Relaxed structures from a DFT study of a Si vacancy near the interface of SiO2 on Si(110)

They can include metastable forms and reference structures, such as a clean host or a free molecule. Learned potentials proposed many of the starting structures, and made any amorphous part.

A periodic cell (H12O146Si303), relaxed in HSE06:
461
Lattice="10.8886 11.5491 0 -10.8886 11.5491 0 -0.1241 0.8352 31.0585" pbc="T T T"
Si 1.526 4.105 0.543
Si 1.527 15.664 0.549
Si -9.376 11.879 0.642
Si 1.507 11.881 0.65
Si -2.929 17.657 0.643
Si -2.924 6.104 0.66
Si 2.866 6.063 0.693
Si 1.442 7.916 0.705
Si -8.152 9.885 0.743
Si 2.727 9.886 0.748
Si -2.955 13.737 0.654
Si 7.931 13.733 0.657
Si 2.873 17.614 0.701
Si 1.447 19.468 0.703
Si -2.828 9.949 0.835
Si 8.056 9.954 0.818
Si -7.975 13.765 0.797
Si 2.912 13.769 0.788
Si -4.2 8.054 0.885
Si 6.682 8.057 0.87
Si -4.256 11.79 0.869
Si 6.622 11.789 0.863
Si -4.213 15.709 0.869
Si 6.68 15.707 0.876
Si 0.032 4.142 2.447
Si -1.376 13.783 2.447
Si 0.031 15.702 2.444
Si 0.015 0.323 2.512
Si -1.38 2.226 2.458
Si -1.364 6.067 2.471
Si 0.014 11.877 2.521
Si -1.371 17.622 2.457
Si -0.005 7.987 2.578
Si -1.343 9.938 2.643
Si -0.004 19.536 2.57
Si -1.347 21.484 2.626
Si 4.068 6.065 2.715
Si -6.885 9.908 2.726
Si 3.994 9.91 2.732
Si 4.079 17.616 2.72
Si -5.498 8.019 2.805
Si 5.379 8.019 2.792
Si -5.536 11.826 2.796
Si 5.343 11.828 2.793
Si -6.827 13.783 2.815
Si 4.058 13.787 2.807
Si -5.485 15.7 2.8
Si 5.409 15.697 2.809
Si -2.699 13.786 4.449
Si 1.288 4.155 4.488
Si -2.689 6.073 4.479
Si -9.592 11.859 4.523
Si 1.296 11.868 4.529
Si 8.191 13.774 4.471
Si 1.288 15.722 4.481
Si -2.701 17.631 4.465
Si 1.3 19.547 4.547
Si 2.647 6.077 4.57
Si -4.045 8.004 4.624
Si 1.296 7.998 4.556
Si 6.825 8.006 4.615
Si -8.249 9.927 4.603
Si -2.694 9.934 4.587
Si 2.631 9.931 4.614
Si 8.184 9.931 4.564
Si -4.056 11.855 4.597
Si 6.822 11.851 4.595
Si -8.252 13.785 4.635
Si 2.633 13.796 4.626
Si -4.05 15.709 4.61
Si 6.847 15.703 4.618
Si 2.662 17.631 4.574
Si -1.387 2.224 6.439
Si -0.033 4.153 6.443
Si -1.382 6.081 6.449
Si -1.38 13.798 6.402
Si -0.037 15.736 6.43
Si -1.404 17.654 6.439
Si -0.029 0.305 6.471
Si 4.048 6.086 6.469
Si -5.445 8.013 6.515
Si -0.029 8.003 6.5
Si 5.413 8.014 6.505
Si -6.821 9.935 6.483
Si -1.368 9.938 6.525
Si 4.048 9.941 6.503
Si -5.456 11.861 6.491
Si -0.033 11.872 6.473
Si 5.421 11.864 6.491
Si -6.825 13.787 6.503
Si 4.065 13.796 6.488
Si -5.469 15.719 6.487
Si 5.442 15.713 6.501
Si 4.076 17.638 6.469
Si -0.029 19.558 6.485
Si -1.384 21.481 6.501
Si -2.776 13.812 8.295
Si 1.36 15.742 8.344
Si 1.347 4.153 8.369
Si -2.747 6.088 8.377
Si 2.705 6.082 8.402
Si -4.087 8.025 8.441
Si 1.346 8.009 8.418
Si -8.157 9.937 8.42
Si -2.732 9.947 8.446
Si 2.689 9.949 8.436
Si 8.12 9.939 8.407
Si -9.53 11.856 8.388
Si -4.1 11.866 8.406
Si 1.351 11.884 8.388
Si 6.757 11.859 8.419
Si -8.17 13.78 8.424
Si 2.705 13.806 8.391
Si 8.131 13.779 8.369
Si -4.126 15.732 8.397
Si 6.782 15.71 8.423
Si -2.788 17.67 8.365
Si 2.745 17.66 8.402
Si 1.363 19.567 8.393
Si 6.72 8.045 8.456
Si -1.404 13.819 10.18
Si -0.025 15.738 10.242
Si -0.017 0.304 10.304
Si -1.383 2.227 10.284
Si -0.024 4.157 10.289
Si -1.378 6.089 10.295
Si 4.059 6.088 10.331
Si -5.423 11.853 10.346
Si -0.044 11.915 10.291
Si 5.386 11.86 10.339
Si -6.804 13.776 10.342
Si 4.041 13.791 10.312
Si -5.457 15.71 10.33
Si 5.418 15.713 10.337
Si -1.388 17.659 10.256
Si 4.131 17.684 10.326
Si -0.009 19.57 10.308
Si -1.382 21.482 10.307
Si -0.012 8.014 10.35
Si -5.371 8.061 10.406
Si 5.339 8.066 10.394
Si -6.791 9.94 10.351
Si -1.346 9.959 10.366
Si 3.929 10.009 10.44
Si -2.682 13.777 12.138
Si 1.372 15.792 12.142
Si 1.339 4.165 12.214
Si -2.731 6.079 12.223
Si 2.702 6.095 12.245
Si 8.151 9.919 12.228
Si -9.544 11.848 12.232
Si -4.018 11.838 12.247
Si 6.773 11.829 12.235
Si -8.193 13.778 12.237
Si 2.634 13.82 12.192
Si 8.135 13.761 12.203
Si -4.061 15.695 12.221
Si 6.781 15.694 12.245
Si -2.75 17.648 12.174
Si 2.739 17.687 12.203
Si 1.355 19.582 12.239
Si 1.326 8.031 12.302
Si 6.762 8.019 12.271
Si -8.163 9.944 12.268
Si -3.968 8.087 12.356
Si -2.509 10.027 12.419
Si 2.476 10.097 12.397
Si 0.996 12.139 12.397
Si -0.998 13.558 13.768
Si 0.001 15.68 14.027
Si -1.366 2.189 14.096
Si -0.021 4.121 14.131
Si 4.108 6.046 14.132
Si -1.388 6.059 14.138
Si -5.416 11.825 14.139
Si 5.383 11.816 14.135
Si -6.787 13.726 14.116
Si 4.009 13.71 14.081
Si -5.428 15.644 14.129
Si 5.372 15.642 14.133
Si -1.377 17.611 14.069
Si 4.106 17.636 14.115
Si -5.433 8.008 14.211
Si 5.383 8.008 14.193
Si -6.814 9.914 14.213
Si 3.971 9.914 14.235
Si -0.003 19.523 14.166
Si -1.385 21.434 14.154
Si -0.017 23.362 14.152
Si 0.013 7.956 14.255
Si -1.061 10.042 14.463
Si -2.403 13.601 15.794
Si 0.992 11.524 15.89
Si 2.55 13.514 15.893
Si -3.923 15.518 15.93
Si 1.461 15.6 15.862
Si -2.79 17.572 15.931
Si 1.465 4.048 15.958
Si -2.837 6.011 15.974
Si 2.752 5.976 16.034
Si 8.068 9.88 16.023
Si -3.997 11.835 16.011
Si 6.768 11.827 16.031
Si 8.201 13.72 16.019
Si 6.762 15.6 16.015
Si 2.726 17.571 15.999
Si -2.759 9.864 16.104
Si -9.546 11.812 16.082
Si -8.093 13.67 16.052
Si 1.31 19.484 16.135
Si 1.326 7.843 16.2
Si -4.162 7.962 16.193
Si 6.698 7.954 16.162
Si 2.606 9.819 16.185
Si -8.199 9.868 16.152
Si -1.433 5.869 17.803
Si 3.974 13.614 17.85
Si -1.167 13.819 17.825
Si 0.214 15.712 17.784
Si -1.36 17.452 17.751
Si -1.255 2.286 17.92
Si 0.163 4.156 17.85
Si 4.129 5.859 17.911
Si 5.412 11.746 17.95
Si -5.35 11.762 17.948
Si -5.288 15.555 17.89
Si 5.383 15.55 17.921
Si 4.04 17.486 17.941
Si -1.488 21.497 17.929
Si -0.234 7.883 18.015
Si -1.497 9.889 18.042
Si -0.069 11.727 18.003
Si -6.693 13.686 17.955
Si -0.219 19.492 17.972
Si -0.037 23.335 18.008
Si -5.602 7.905 18.148
Si 5.272 7.879 18.128
Si 3.963 9.919 18.143
Si -6.864 9.964 18.124
O -2.269 14.257 18.975
O -2.399 5.413 19.067
H 3.117 13.649 19.071
O -2.258 17.007 19.068
H -7.547 13.741 19.177
O 8.611 14.231 19.154
O 1.042 15.861 19.216
O 0.986 4.327 19.279
O 3.258 5.661 19.289
O 8.503 10.114 19.307
O -4.404 11.644 19.289
O 0.952 11.578 19.285
O 6.361 11.685 19.297
O 6.307 15.481 19.297
O -4.455 15.604 19.321
O 3.126 17.459 19.305
O -10.019 11.575 19.365
O -2.343 9.98 19.454
O -7.706 10.339 19.507
O -4.833 7.645 19.599
O 6.066 7.641 19.568
O 3.172 10.231 19.568
Si -2.87 15.615 19.628
Si -3.008 4.035 19.668
Si 1.979 5.249 20.171
Si 7.385 10.839 20.215
Si 1.913 16.846 20.166
Si 0.307 19.452 20.247
Si 0.343 7.865 20.272
Si -9.089 10.648 20.315
Si 1.782 10.641 20.314
Si -3.465 10.792 20.281
O 1.246 6.584 20.698
O 1.033 9.268 20.692
O 1.03 18.074 20.725
O 1.146 20.769 20.674
H -0.996 19.519 20.931
H -0.932 7.787 21.003
Si -4.821 8.156 21.126
Si 6.097 8.155 21.093
O -4.293 9.684 21.115
O 6.641 9.675 21.055
O -2.733 4.098 21.236
O -2.497 15.57 21.178
O -2.822 11.848 21.318
O 8.025 11.88 21.271
O 2.477 16.032 21.429
O 2.449 4.429 21.466
O -8.961 11.426 21.715
O 1.907 11.454 21.693
O -6.299 8.181 21.797
O 4.626 8.181 21.78
O -3.944 7.179 22.093
O -3.909 18.728 22.056
O 3.044 13.628 22.349
O -5.972 15.468 22.326
O 4.917 15.481 22.349
O -7.82 13.591 22.384
Si -7.56 15.175 22.522
Si 3.321 15.209 22.505
Si -2.15 16.103 22.646
Si -2.232 4.551 22.683
O -1.71 17.668 22.72
O -1.754 6.105 22.766
Si -3.208 12.345 22.806
Si 7.662 12.337 22.778
O -4.305 13.519 22.791
O 6.569 13.514 22.813
Si -8.851 12.48 22.933
Si 2.042 12.499 22.916
O -0.993 3.654 23.169
O -0.939 15.239 23.246
Si -2.784 18.771 23.238
Si -2.813 7.23 23.27
Si -4.822 14.938 23.344
O 0.662 1.652 23.396
Si -6.464 8.31 23.403
Si 4.448 8.301 23.384
O -2.492 8.823 23.431
O 0.672 13.197 23.422
Si 6.042 14.922 23.383
O -2.468 20.364 23.418
O 6.994 11.1 23.536
O -3.541 15.914 23.473
O -3.566 4.339 23.593
O -3.885 11.126 23.584
O -1.887 12.805 23.582
O 8.996 12.764 23.555
O 3.226 9.267 23.75
O -7.695 9.261 23.774
Si -0.726 2.252 23.935
O 4.09 6.841 24.002
O -5.081 8.885 24.034
O 5.834 8.855 24.025
Si -0.701 13.814 23.975
O 2.904 15.581 24.035
O 4.091 18.394 24.018
O 2.934 4.008 24.053
Si -3.672 9.668 24.195
Si 7.234 9.657 24.172
O -8.269 11.737 24.249
O 2.662 11.748 24.212
H 0.397 9.15 24.622
O 0.799 10.018 24.606
H 0.365 20.679 24.648
O 0.766 21.547 24.644
Si 2.393 10.24 24.738
O -3.051 6.819 24.839
Si -8.529 10.226 24.768
O -5.527 14.84 24.808
O 5.299 14.794 24.824
O -3.03 18.343 24.802
Si -6.982 15.33 25.336
Si 3.854 15.327 25.331
O -0.805 2.531 25.539
Si 3.595 6.682 25.538
O -0.779 14.067 25.582
Si 3.588 18.23 25.55
O 1.996 6.951 25.657
O 7.614 9.889 25.724
O 1.989 18.505 25.658
O -3.293 9.876 25.75
O -0.601 7.154 25.938
O -0.605 18.695 25.938
O -1.812 4.879 26.14
O 3.988 5.215 26.089
Si -2.078 6.47 26.088
O -1.816 16.416 26.141
O 3.965 16.756 26.091
Si -2.081 18.006 26.073
H 6.706 12.231 26.225
O -8.023 9.999 26.294
O 2.887 10.013 26.268
H -4.175 12.226 26.265
O -7.59 14.207 26.309
O 3.213 14.217 26.296
O -6.531 7.817 26.389
O 4.365 7.824 26.369
Si -1.421 3.43 26.737
Si 0.803 7.033 26.742
Si 6.799 10.867 26.743
Si 0.798 18.577 26.743
Si -4.101 10.857 26.771
Si -1.423 14.975 26.757
O -5.574 10.259 26.947
O 5.336 10.253 26.938
Si -6.81 9.26 27.068
Si 4.09 9.265 27.05
O -2.76 7.033 27.437
O -2.755 14.348 27.441
O 8.142 14.356 27.44
O -2.781 18.576 27.411
O -9.487 12.84 27.602
O 1.377 12.838 27.622
O 0.878 5.76 27.701
O 1.012 8.3 27.707
Si -8.214 13.819 27.735
Si 2.646 13.821 27.741
O 0.879 17.297 27.692
O 1.004 19.838 27.715
O -0.38 3.567 27.972
O -0.402 15.125 28.007
O -3.394 10.841 28.222
O 7.512 10.873 28.19
O -1.018 12.011 28.388
O 9.892 12.022 28.373
O 2.198 3.627 28.482
O -1.194 9.414 28.545
O 2.179 15.17 28.51
O -1.192 20.976 28.541
Si 0.811 4.446 28.607
O -7.011 8.903 28.636
O 3.876 8.908 28.617
O -7.127 13.039 28.646
O 3.763 13.051 28.624
Si 0.8 16.001 28.623
O -3.503 4.962 28.738
O -3.512 16.51 28.728
Si -3.469 6.559 28.802
Si -10.321 12.113 28.774
Si 0.545 12.108 28.792
Si -3.432 14.916 28.8
Si 7.464 14.916 28.801
Si -3.481 18.107 28.785
O -4.976 7.147 28.888
Si 0.368 9.172 28.886
Si -1.958 10.793 28.908
Si 8.94 10.813 28.892
O -4.953 14.403 28.89
O 5.943 14.404 28.887
O -4.989 18.693 28.876
Si 0.368 20.726 28.884
O 1.131 22.153 28.944
O 1.12 10.604 28.959
Si 4.758 8.007 29.637
Si -6.123 8.003 29.651
Si -6.078 13.62 29.724
Si 4.808 13.624 29.712
O -2.597 6.996 30.109
O -2.584 14.488 30.123
O 8.309 14.485 30.127
O -2.607 18.549 30.09
O 0.578 4.834 30.161
O -10.189 12.869 30.2
O 0.675 12.867 30.217
O 0.571 16.411 30.17
O 0.492 8.506 30.349
O 0.491 20.066 30.349
O 3.751 7.025 30.442
O -2.072 10.886 30.51
O 8.807 10.91 30.491
O 3.761 18.565 30.452
O -5.358 12.463 30.589
O 5.521 12.465 30.581
O -5.372 8.999 30.672
O 5.513 9.003 30.656
H -7.335 10.723 30.66
H 3.55 10.723 30.67
O -6.888 14.595 30.727
O 3.997 14.596 30.716
H -5.299 16.594 30.799
H 5.591 16.596 30.808

A periodic cell (H12O146Si303, charge -1, net moment 1 μB), relaxed in HSE06:
461
Lattice="10.8886 11.5491 0 -10.8886 11.5491 0 -0.1241 0.8352 31.0585" pbc="T T T"
Si 1.525 4.102 0.548
Si 1.524 15.656 0.55
Si -9.38 11.873 0.645
Si -2.933 17.65 0.649
Si -2.93 6.099 0.662
Si 2.865 6.058 0.697
Si 1.437 7.91 0.703
Si -8.159 9.878 0.743
Si 1.506 11.874 0.654
Si -2.959 13.729 0.656
Si 7.926 13.726 0.664
Si 2.868 17.608 0.7
Si 1.441 19.46 0.7
Si -2.831 9.945 0.829
Si 2.724 9.878 0.754
Si 8.054 9.946 0.822
Si -7.978 13.759 0.797
Si 2.908 13.762 0.796
Si -4.206 8.049 0.88
Si 6.679 8.05 0.877
Si -4.263 11.783 0.865
Si 6.618 11.781 0.868
Si -4.217 15.701 0.871
Si 6.673 15.7 0.88
Si 0.026 4.135 2.448
Si -1.383 13.772 2.45
Si 0.026 15.691 2.445
Si 0.008 0.315 2.514
Si -1.387 2.219 2.464
Si -1.372 6.059 2.472
Si 0.01 11.867 2.524
Si -1.377 17.612 2.463
Si -0.01 7.978 2.575
Si -1.349 9.928 2.637
Si -0.01 19.527 2.568
Si -1.353 21.476 2.631
Si 4.063 6.059 2.719
Si -6.893 9.9 2.726
Si 3.988 9.901 2.74
Si 4.07 17.608 2.719
Si -5.506 8.011 2.799
Si 5.375 8.012 2.798
Si -5.545 11.817 2.791
Si 5.337 11.819 2.797
Si -6.833 13.775 2.814
Si 4.05 13.779 2.816
Si -5.49 15.692 2.802
Si 5.401 15.689 2.812
Si 1.28 4.148 4.489
Si -2.699 6.063 4.48
Si -9.601 11.851 4.524
Si 1.287 11.857 4.539
Si -2.707 13.773 4.451
Si 8.182 13.766 4.475
Si 1.278 15.708 4.486
Si -2.708 17.621 4.471
Si 1.291 19.536 4.547
Si 2.642 6.069 4.573
Si -4.056 7.993 4.617
Si 1.287 7.988 4.556
Si 6.818 7.997 4.622
Si -8.258 9.918 4.602
Si -2.703 9.923 4.577
Si 2.624 9.921 4.622
Si 8.176 9.923 4.569
Si -4.066 11.843 4.593
Si 6.813 11.842 4.602
Si -8.259 13.777 4.633
Si 2.625 13.784 4.638
Si -4.057 15.698 4.612
Si 6.836 15.693 4.624
Si 2.651 17.619 4.572
Si -1.398 2.216 6.442
Si -0.044 4.146 6.442
Si -1.394 13.78 6.407
Si -0.052 15.717 6.432
Si -1.414 17.641 6.446
Si -0.04 0.297 6.471
Si -1.395 6.071 6.45
Si 4.042 6.076 6.472
Si -5.458 7.998 6.507
Si -0.038 7.992 6.499
Si 5.407 8.005 6.513
Si -6.831 9.923 6.482
Si -1.38 9.925 6.514
Si 4.039 9.931 6.514
Si -5.466 11.851 6.487
Si -0.042 11.857 6.486
Si 5.413 11.853 6.499
Si -6.834 13.778 6.501
Si 4.05 13.782 6.507
Si -5.474 15.709 6.49
Si 5.429 15.698 6.508
Si 4.061 17.623 6.468
Si -0.041 19.547 6.485
Si -1.394 21.472 6.506
Si -2.783 13.797 8.305
Si 1.338 15.715 8.348
Si 1.338 4.147 8.366
Si -2.761 6.074 8.379
Si 2.7 6.074 8.405
Si -4.106 8.008 8.431
Si 1.338 7.999 8.417
Si -8.174 9.925 8.415
Si -2.747 9.931 8.427
Si 2.681 9.938 8.45
Si 8.111 9.928 8.414
Si -9.541 11.847 8.386
Si 6.746 11.848 8.43
Si -4.113 11.853 8.403
Si 1.33 11.864 8.417
Si -8.183 13.774 8.418
Si 2.69 13.783 8.416
Si 8.12 13.768 8.373
Si -4.132 15.718 8.402
Si 6.766 15.695 8.432
Si 2.714 17.632 8.392
Si -2.794 17.657 8.374
Si 1.35 19.552 8.392
Si 6.713 8.033 8.465
Si -1.414 13.798 10.195
Si -0.024 0.296 10.304
Si -1.388 2.22 10.283
Si -0.03 4.152 10.285
Si -1.385 6.083 10.293
Si 4.055 6.078 10.335
Si -0.022 8.01 10.344
Si -6.81 9.926 10.342
Si -1.377 9.94 10.346
Si -5.447 11.846 10.336
Si -0.058 11.894 10.333
Si -6.819 13.77 10.334
Si -5.461 15.698 10.336
Si -0.033 15.717 10.258
Si 5.399 15.69 10.348
Si -1.392 17.642 10.265
Si 4.089 17.647 10.309
Si -0.017 19.556 10.312
Si -1.386 21.471 10.312
Si -5.431 8.016 10.37
Si 5.333 8.058 10.405
Si 5.375 11.846 10.351
Si 4.018 13.768 10.351
Si 3.914 9.998 10.462
Si 1.334 4.163 12.209
Si -2.742 6.068 12.218
Si 2.694 6.097 12.245
Si 8.148 9.909 12.234
Si -9.548 11.842 12.231
Si -4.043 11.819 12.226
Si 6.772 11.822 12.241
Si -2.677 13.745 12.162
Si -8.2 13.776 12.232
Si 2.615 13.792 12.246
Si 8.132 13.752 12.201
Si -4.058 15.67 12.226
Si 6.783 15.687 12.244
Si 1.365 15.771 12.161
Si -2.748 17.627 12.188
Si 2.727 17.669 12.209
Si 1.35 19.57 12.242
Si -4.048 8.031 12.297
Si 1.311 8.028 12.3
Si 6.767 8.005 12.278
Si -8.172 9.935 12.266
Si -2.632 9.933 12.335
Si 2.457 10.095 12.422
Si 0.947 12.119 12.476
Si -0.972 13.49 13.787
Si -1.364 2.182 14.091
Si -0.029 4.119 14.122
Si -1.386 6.059 14.132
Si 4.108 6.056 14.129
Si -5.421 11.825 14.132
Si 5.388 11.824 14.142
Si -6.786 13.728 14.107
Si 4.03 13.731 14.122
Si -5.431 15.648 14.129
Si 0.01 15.637 14.054
Si 5.391 15.652 14.142
Si -1.364 17.582 14.082
Si 4.102 17.633 14.119
Si -5.445 8.001 14.205
Si -0.039 7.986 14.223
Si 5.383 8.018 14.196
Si -6.817 9.914 14.208
Si 3.975 9.927 14.247
Si -0.005 19.509 14.169
Si -1.384 21.423 14.159
Si -0.02 23.354 14.152
Si -1.215 10.018 14.266
Si -2.392 13.582 15.797
Si 1.477 4.081 15.934
Si 1.156 11.735 15.925
Si -3.916 15.509 15.922
Si 1.493 15.615 15.888
Si -2.792 17.57 15.934
Si -2.824 6.026 15.98
Si 2.735 6.036 16.019
Si -2.756 9.856 16.035
Si 8.071 9.881 16.032
Si -3.998 11.826 16.004
Si 6.773 11.831 16.039
Si 2.682 13.594 16.022
Si -8.094 13.694 16.039
Si 8.204 13.724 16.014
Si 6.781 15.617 16.03
Si 2.73 17.59 16.006
Si -8.199 9.885 16.149
Si -9.543 11.831 16.078
Si 1.319 19.498 16.132
Si 1.321 7.933 16.155
Si -4.166 7.972 16.19
Si 6.7 7.956 16.165
Si 2.623 9.907 16.2
Si -1.356 17.457 17.749
Si 0.179 4.173 17.824
Si -1.389 5.912 17.792
Si -1.156 13.819 17.828
Si 0.214 15.718 17.786
Si -1.244 2.308 17.902
Si 4.124 5.888 17.895
Si -5.354 11.775 17.938
Si -6.694 13.702 17.942
Si 4.084 13.683 17.946
Si -5.292 15.574 17.874
Si 4.048 17.501 17.944
Si -1.469 21.5 17.928
Si -0.207 7.935 17.986
Si -1.451 9.95 17.957
Si 0.021 11.771 17.986
Si 5.444 11.764 17.98
Si 5.446 15.604 17.969
Si -0.207 19.495 17.966
Si -0.034 23.352 18.005
Si -5.602 7.916 18.142
Si 5.279 7.901 18.139
Si -6.863 9.975 18.122
Si 3.978 9.942 18.152
O -2.267 14.268 18.974
O -2.299 5.47 19.104
O 8.625 14.275 19.132
O -2.247 17.02 19.075
H 3.215 13.702 19.159
H -7.551 13.757 19.162
O 1.026 15.87 19.233
O 1.005 4.317 19.258
O 3.259 5.682 19.28
O 8.547 10.098 19.327
O -4.426 11.666 19.295
O 6.417 11.681 19.311
O -4.455 15.626 19.305
O 6.375 15.611 19.343
O 3.128 17.451 19.306
O -2.314 10.06 19.369
O -10.019 11.591 19.367
O 0.903 11.59 19.372
O -7.71 10.344 19.507
O 6.077 7.638 19.578
O -4.813 7.652 19.587
O 3.163 10.255 19.567
Si -2.87 15.626 19.618
Si -2.935 4.096 19.68
Si 1.979 5.255 20.15
Si 0.347 7.88 20.247
Si -3.434 10.818 20.239
Si 7.428 10.829 20.228
Si 1.914 16.849 20.169
Si 0.313 19.456 20.242
Si 1.782 10.642 20.339
Si -9.092 10.656 20.311
O 1.22 6.575 20.675
O 1.059 9.254 20.725
O 1.046 18.088 20.735
O 1.136 20.782 20.677
H -0.992 19.511 20.926
H -0.941 7.804 20.96
Si -4.778 8.168 21.108
Si 6.109 8.159 21.098
O -4.216 9.682 21.087
O 6.676 9.671 21.07
O -2.635 4.102 21.245
O -2.516 15.581 21.177
O -2.803 11.868 21.295
O 8.07 11.869 21.288
O 2.479 16.034 21.434
O 2.455 4.443 21.452
O -8.961 11.432 21.716
O 1.935 11.431 21.735
O -6.254 8.211 21.789
O 4.636 8.206 21.784
O -3.913 7.188 22.088
O -3.914 18.727 22.073
O -5.967 15.474 22.321
O 4.928 15.482 22.342
O -7.819 13.602 22.372
O 3.054 13.628 22.357
Si -7.557 15.187 22.507
Si 3.33 15.21 22.501
Si -2.154 16.105 22.642
Si -2.19 4.565 22.702
O -1.71 17.669 22.73
O -1.722 6.121 22.793
Si 7.684 12.343 22.782
Si -3.198 12.351 22.782
O -4.299 13.522 22.781
O 6.589 13.52 22.799
Si -8.841 12.487 22.929
Si 2.055 12.5 22.932
O -0.959 3.676 23.223
O -0.939 15.24 23.236
Si -2.783 18.772 23.246
Si -2.795 7.239 23.275
Si -4.819 14.937 23.337
O 0.676 1.652 23.416
Si -6.435 8.321 23.392
Si 4.455 8.319 23.387
O -2.468 8.829 23.445
O 0.681 13.202 23.428
Si 6.06 14.928 23.37
O -2.463 20.364 23.427
O 7.012 11.112 23.547
O -3.538 15.912 23.481
O -3.549 4.347 23.576
O -3.873 11.128 23.56
O -1.881 12.805 23.572
O 9.008 12.784 23.57
O -7.669 9.271 23.763
O 3.233 9.282 23.761
Si -0.707 2.258 23.96
O 2.935 4.018 24.04
O 4.095 6.856 23.998
O -5.059 8.89 24.041
O 5.838 8.871 24.036
Si -0.698 13.816 23.967
O 2.92 15.585 24.034
O 4.105 18.405 24.003
Si -3.652 9.682 24.19
Si 7.243 9.666 24.177
O -8.242 11.747 24.242
O 2.671 11.767 24.243
H 0.422 9.155 24.531
O 0.808 10.024 24.626
H 0.402 20.681 24.574
O 0.79 21.553 24.63
O -3.054 6.821 24.841
Si -8.505 10.235 24.755
Si 2.402 10.253 24.751
O -5.532 14.833 24.799
O 5.32 14.8 24.815
O -3.031 18.346 24.811
Si -6.985 15.332 25.323
Si 3.875 15.331 25.325
Si 3.595 6.686 25.532
Si 3.599 18.234 25.534
O -0.79 2.521 25.567
O 1.995 6.953 25.65
O -0.781 14.07 25.575
O 1.999 18.504 25.648
O -3.279 9.906 25.745
O 7.622 9.895 25.731
O -0.604 7.141 25.939
O -0.6 18.686 25.935
O -1.823 4.87 26.143
O 3.99 5.217 26.077
Si -2.083 6.463 26.089
O -1.82 16.414 26.143
O 3.984 16.763 26.079
Si -2.079 18.006 26.077
H 6.697 12.23 26.235
O -8.006 10.007 26.285
O 2.894 10.02 26.282
H -4.2 12.24 26.262
O -7.601 14.215 26.299
O 3.239 14.224 26.297
O -6.523 7.82 26.378
O 4.362 7.821 26.373
Si -1.422 3.428 26.75
Si 0.804 7.033 26.736
Si 0.806 18.576 26.734
Si -4.099 10.873 26.768
Si 6.801 10.866 26.751
Si -1.421 14.974 26.754
O -5.559 10.25 26.958
O 5.344 10.24 26.952
Si -6.802 9.258 27.063
Si 4.092 9.261 27.059
O -2.763 7.028 27.439
O -2.749 14.345 27.445
O 8.143 14.347 27.45
O -2.773 18.576 27.419
O -9.489 12.843 27.6
O 1.388 12.841 27.615
O 0.888 5.761 27.697
O 1.009 8.3 27.701
Si -8.215 13.823 27.728
Si 2.658 13.824 27.736
O 0.893 17.301 27.689
O 1.008 19.842 27.701
O -0.386 3.577 27.987
O -0.393 15.127 27.998
O -3.386 10.867 28.216
O 7.515 10.875 28.198
O -1.006 12.019 28.386
O 9.893 12.021 28.378
O 2.197 3.628 28.481
O -1.193 9.422 28.539
O 2.188 15.172 28.503
O -1.188 20.975 28.538
Si 0.814 4.452 28.61
O -7.015 8.893 28.628
O 3.874 8.899 28.623
O -7.123 13.043 28.631
O 3.767 13.048 28.625
Si 0.808 16.003 28.617
O -3.502 4.956 28.741
O -3.505 16.508 28.729
Si -3.473 6.553 28.803
Si -10.319 12.112 28.773
Si 0.557 12.111 28.787
Si -3.429 14.913 28.802
Si 7.464 14.911 28.809
Si -3.477 18.105 28.789
O -4.982 7.136 28.885
Si 0.369 9.175 28.88
O 1.126 10.604 28.95
Si -1.952 10.804 28.904
Si 8.943 10.81 28.897
O -4.951 14.405 28.89
O 5.942 14.402 28.896
O -4.987 18.688 28.878
Si 0.373 20.724 28.876
O 1.134 22.152 28.937
Si -6.127 7.996 29.646
Si 4.758 7.998 29.642
Si -6.08 13.618 29.719
Si 4.807 13.619 29.719
O -2.603 6.992 30.11
O -2.583 14.483 30.126
O 8.307 14.479 30.134
O -2.608 18.545 30.096
O 0.582 4.842 30.161
O -10.187 12.867 30.2
O 0.687 12.865 30.214
O 0.575 16.406 30.164
O 0.492 8.508 30.342
O 0.497 20.06 30.339
O 3.752 7.015 30.445
O 3.755 18.561 30.449
O -2.072 10.891 30.505
O 8.81 10.902 30.496
O -5.361 12.458 30.58
O 5.52 12.458 30.583
O -5.373 8.994 30.662
O 5.512 8.995 30.659
H -7.343 10.716 30.659
H 3.547 10.716 30.676
O -6.894 14.587 30.722
O 3.992 14.587 30.722
H -5.299 16.585 30.798
H 5.587 16.587 30.809
